Relaxed structures from a DFT study of the reaction Ge2H6(g) → GeH3* + GeH3* (dissociative adsorption) at the two atoms of one dimer (bare Si and bare Si) on otherwise H-covered Si0.75Ge0.25(001)-2×1, strained to the lattice of Si (−1.0%)

They can include metastable forms and reference structures, such as a clean host or a free molecule. Learned potentials proposed many of the starting structures, and made any amorphous part.

A slab (Ge29H52Si85), relaxed in r2SCAN+rVV10 with the first 64 atoms held:
166
Lattice="15.3748 0 0 0 15.3748 0 0 0 27.5" pbc="T T F"
H 1.922 0.796 6.033
H 5.766 0.796 6.033
H 9.609 0.796 6.033
H 13.453 0.758 6
H 1.922 3.047 6.033
H 5.766 3.047 6.033
H 9.609 3.047 6.033
H 13.453 3.085 6
H 1.922 4.64 6.033
H 5.766 4.64 6.033
H 9.609 4.602 6
H 13.453 4.602 6
H 1.922 6.891 6.033
H 5.766 6.891 6.033
H 9.609 6.929 6
H 13.453 6.929 6
H 1.922 8.446 6
H 5.766 8.483 6.033
H 9.609 8.483 6.033
H 13.453 8.483 6.033
H 5.766 10.735 6.033
H 9.609 10.735 6.033
H 13.453 10.735 6.033
H 1.922 10.773 6
H 1.922 12.327 6.033
H 5.766 12.327 6.033
H 9.609 12.327 6.033
H 13.453 12.327 6.033
H 1.922 14.579 6.033
H 5.766 14.579 6.033
H 9.609 14.579 6.033
H 13.453 14.579 6.033
Si 1.922 1.922 7.009
Si 5.766 1.922 7.009
Si 9.609 1.922 7.009
Ge 13.453 1.922 7.009
Si 1.922 5.766 7.009
Si 5.766 5.766 7.009
Ge 9.609 5.766 7.009
Ge 13.453 5.766 7.009
Ge 1.922 9.609 7.009
Si 5.766 9.609 7.009
Si 9.609 9.609 7.009
Si 13.453 9.609 7.009
Si 1.922 13.453 7.009
Si 5.766 13.453 7.009
Si 9.609 13.453 7.009
Si 13.453 13.453 7.009
Si 0 1.922 8.391
Ge 3.844 1.922 8.391
Si 7.687 1.922 8.391
Si 11.531 1.922 8.391
Ge 0 5.766 8.391
Si 3.844 5.766 8.391
Si 7.687 5.766 8.391
Si 11.531 5.766 8.391
Si 0 9.609 8.391
Si 3.844 9.609 8.391
Si 7.687 9.609 8.391
Si 11.531 9.609 8.391
Ge 0 13.453 8.391
Ge 3.844 13.453 8.391
Si 7.687 13.453 8.391
Si 11.531 13.453 8.391
Si 7.632 3.846 9.738
Si 11.578 3.843 9.739
Si 7.68 11.531 9.738
Si 11.548 11.531 9.74
Si 7.66 0 9.759
Ge 11.566 -0.001 9.792
Si 15.348 0.025 9.777
Si 15.34 3.82 9.778
Si 3.856 3.869 9.77
Si 0.002 7.713 9.765
Si 3.863 7.689 9.752
Ge 7.66 7.685 9.794
Ge 11.551 7.688 9.782
Si 3.853 11.507 9.763
Si 15.365 11.504 9.768
Ge 3.874 15.371 9.843
Si 9.613 11.534 11.038
Si 1.884 0.006 11.107
Si 1.912 3.845 11.063
Ge 9.602 3.845 11.056
Si 1.931 7.691 11.062
Si 9.613 7.695 11.129
Si 1.924 11.521 11.066
Si 9.58 15.372 11.08
Si 13.487 0.007 11.239
Si 5.755 3.845 11.178
Si 13.443 3.817 11.205
Si 5.729 7.688 11.205
Ge 13.452 11.523 11.227
Ge 5.774 11.553 11.209
Si 5.811 15.354 11.245
Ge 13.498 7.712 11.255
Si 1.909 1.938 12.4
Si 9.61 1.904 12.406
Si 1.901 5.766 12.385
Si 9.662 5.774 12.432
Si 1.918 9.604 12.398
Si 9.661 9.638 12.399
Si 1.921 13.443 12.395
Si 9.602 13.443 12.371
Ge 5.739 1.934 12.639
Si 13.423 1.92 12.621
Ge 5.723 5.763 12.633
Si 13.494 13.474 12.63
Ge 13.44 5.728 12.686
Ge 5.765 9.583 12.673
Si 13.439 9.621 12.708
Si 5.786 13.469 12.667
Ge 0.07 1.938 13.926
Si 11.422 1.923 13.883
Si 3.695 1.951 13.903
Si 0.128 5.766 13.917
Si 3.684 5.762 13.905
Ge 7.802 5.759 13.947
Si 0.11 9.609 13.903
Si 3.705 9.58 13.917
Si 7.843 9.651 13.9
Si 0.117 13.438 13.898
Si 7.819 13.437 13.892
Ge 11.451 13.448 13.894
Si 3.743 13.457 13.874
Ge 7.8 1.899 13.955
Si 11.408 5.843 13.976
Si 11.42 9.533 13.951
Si 8.738 7.734 14.886
Si 10.831 0.018 15.135
Si 3.119 3.854 15.144
Si 10.922 3.854 15.132
Si 0.701 7.692 15.134
Si 3.104 7.673 15.139
Si 0.689 11.525 15.133
Si 8.446 11.546 15.133
Si 10.849 11.488 15.134
Si 0.687 15.346 15.14
Ge 3.127 0.002 15.154
Si 0.722 3.875 15.171
Ge 3.133 11.534 15.158
Si 8.433 15.318 15.157
Ge 8.487 3.829 15.257
Si 11.041 7.7 15.428
H 7.834 7.633 16.415
H 11.388 0.018 16.521
H 11.506 3.785 16.505
H 3.696 3.857 16.521
H 0.151 7.691 16.522
H 3.663 7.663 16.525
H 0.141 11.529 16.521
H 11.366 11.529 16.536
H 7.869 11.557 16.51
H 0.144 15.331 16.53
H 7.894 15.29 16.55
H 0.18 3.886 16.562
H 3.7 11.551 16.585
H 3.699 15.369 16.579
H 7.913 3.846 16.684
H 8.89 9.502 17.66
H 9.943 5.365 17.792
Ge 8.266 8.136 17.89
H 6.881 8.285 18.527
Ge 9.7 6.447 18.827
H 11 7.091 19.27
H 8.962 5.865 20.031

A slab (Ge29H52Si85), relaxed in r2SCAN+rVV10 with the first 64 atoms held:
166
Lattice="15.3748 0 0 0 15.3748 0 0 0 27.5" pbc="T T F"
H 1.922 0.796 6.033
H 5.766 0.796 6.033
H 9.609 0.796 6.033
H 13.453 0.758 6
H 1.922 3.047 6.033
H 5.766 3.047 6.033
H 9.609 3.047 6.033
H 13.453 3.085 6
H 1.922 4.64 6.033
H 5.766 4.64 6.033
H 9.609 4.602 6
H 13.453 4.602 6
H 1.922 6.891 6.033
H 5.766 6.891 6.033
H 9.609 6.929 6
H 13.453 6.929 6
H 1.922 8.446 6
H 5.766 8.483 6.033
H 9.609 8.483 6.033
H 13.453 8.483 6.033
H 5.766 10.735 6.033
H 9.609 10.735 6.033
H 13.453 10.735 6.033
H 1.922 10.773 6
H 1.922 12.327 6.033
H 5.766 12.327 6.033
H 9.609 12.327 6.033
H 13.453 12.327 6.033
H 1.922 14.579 6.033
H 5.766 14.579 6.033
H 9.609 14.579 6.033
H 13.453 14.579 6.033
Si 1.922 1.922 7.009
Si 5.766 1.922 7.009
Si 9.609 1.922 7.009
Ge 13.453 1.922 7.009
Si 1.922 5.766 7.009
Si 5.766 5.766 7.009
Ge 9.609 5.766 7.009
Ge 13.453 5.766 7.009
Ge 1.922 9.609 7.009
Si 5.766 9.609 7.009
Si 9.609 9.609 7.009
Si 13.453 9.609 7.009
Si 1.922 13.453 7.009
Si 5.766 13.453 7.009
Si 9.609 13.453 7.009
Si 13.453 13.453 7.009
Si 0 1.922 8.391
Ge 3.844 1.922 8.391
Si 7.687 1.922 8.391
Si 11.531 1.922 8.391
Ge 0 5.766 8.391
Si 3.844 5.766 8.391
Si 7.687 5.766 8.391
Si 11.531 5.766 8.391
Si 0 9.609 8.391
Si 3.844 9.609 8.391
Si 7.687 9.609 8.391
Si 11.531 9.609 8.391
Ge 0 13.453 8.391
Ge 3.844 13.453 8.391
Si 7.687 13.453 8.391
Si 11.531 13.453 8.391
Si 7.632 3.846 9.738
Si 11.578 3.843 9.739
Si 7.68 11.531 9.738
Si 11.548 11.531 9.74
Si 7.66 0 9.759
Ge 11.566 -0.001 9.792
Si 15.349 0.025 9.777
Si 15.34 3.82 9.778
Si 3.856 3.868 9.77
Si 0.002 7.713 9.765
Si 3.863 7.689 9.752
Ge 7.66 7.685 9.794
Ge 11.551 7.689 9.782
Si 3.853 11.507 9.763
Si 15.365 11.504 9.768
Ge 3.874 15.372 9.843
Si 9.612 11.534 11.038
Si 1.884 0.006 11.107
Si 1.912 3.845 11.063
Ge 9.602 3.845 11.056
Si 1.932 7.691 11.062
Si 9.613 7.695 11.129
Si 1.924 11.521 11.066
Si 9.58 15.372 11.081
Si 13.487 0.007 11.239
Si 5.755 3.845 11.178
Si 13.443 3.817 11.205
Si 5.729 7.688 11.205
Ge 13.452 11.524 11.227
Ge 5.774 11.553 11.209
Si 5.811 15.354 11.245
Ge 13.498 7.712 11.255
Si 1.909 1.938 12.4
Si 9.61 1.904 12.406
Si 1.902 5.766 12.386
Si 9.663 5.774 12.431
Si 1.919 9.604 12.398
Si 9.661 9.638 12.4
Si 1.922 13.443 12.395
Si 9.602 13.443 12.371
Ge 5.74 1.934 12.64
Si 13.424 1.92 12.62
Ge 5.723 5.763 12.632
Si 13.494 13.474 12.63
Ge 13.441 5.728 12.686
Ge 5.766 9.583 12.674
Si 13.44 9.621 12.708
Si 5.786 13.469 12.667
Ge 0.07 1.938 13.926
Si 11.423 1.923 13.883
Si 3.695 1.951 13.903
Si 0.128 5.766 13.918
Si 3.685 5.762 13.905
Ge 7.802 5.76 13.946
Si 11.421 9.534 13.95
Si 0.11 9.609 13.903
Si 3.706 9.581 13.917
Si 7.843 9.65 13.902
Si 0.117 13.438 13.898
Si 7.82 13.437 13.892
Ge 11.451 13.448 13.894
Si 3.743 13.457 13.874
Ge 7.801 1.899 13.956
Si 11.409 5.843 13.975
Si 8.736 7.733 14.888
Si 10.832 0.018 15.135
Si 3.119 3.854 15.144
Si 10.923 3.854 15.131
Si 0.702 7.693 15.134
Si 3.105 7.674 15.139
Si 0.689 11.525 15.133
Si 8.446 11.547 15.132
Si 10.85 11.489 15.134
Si 0.687 15.346 15.14
Ge 3.127 0.002 15.154
Si 0.722 3.875 15.171
Ge 3.133 11.534 15.158
Si 8.433 15.317 15.157
Ge 8.488 3.83 15.257
Si 11.04 7.701 15.425
H 7.843 7.627 16.425
H 11.389 0.018 16.52
H 11.507 3.787 16.505
H 3.696 3.857 16.522
H 0.153 7.691 16.523
H 3.663 7.663 16.525
H 0.141 11.529 16.522
H 11.367 11.529 16.535
H 7.869 11.56 16.51
H 0.144 15.331 16.53
H 7.895 15.288 16.55
H 0.18 3.886 16.562
H 3.7 11.551 16.586
H 3.699 15.369 16.579
H 7.915 3.85 16.684
H 8.859 9.51 17.679
H 9.968 5.38 17.8
Ge 8.261 8.131 17.904
H 6.877 8.252 18.549
Ge 9.732 6.467 18.831
H 11.033 7.128 19.246
H 9.027 5.883 20.055
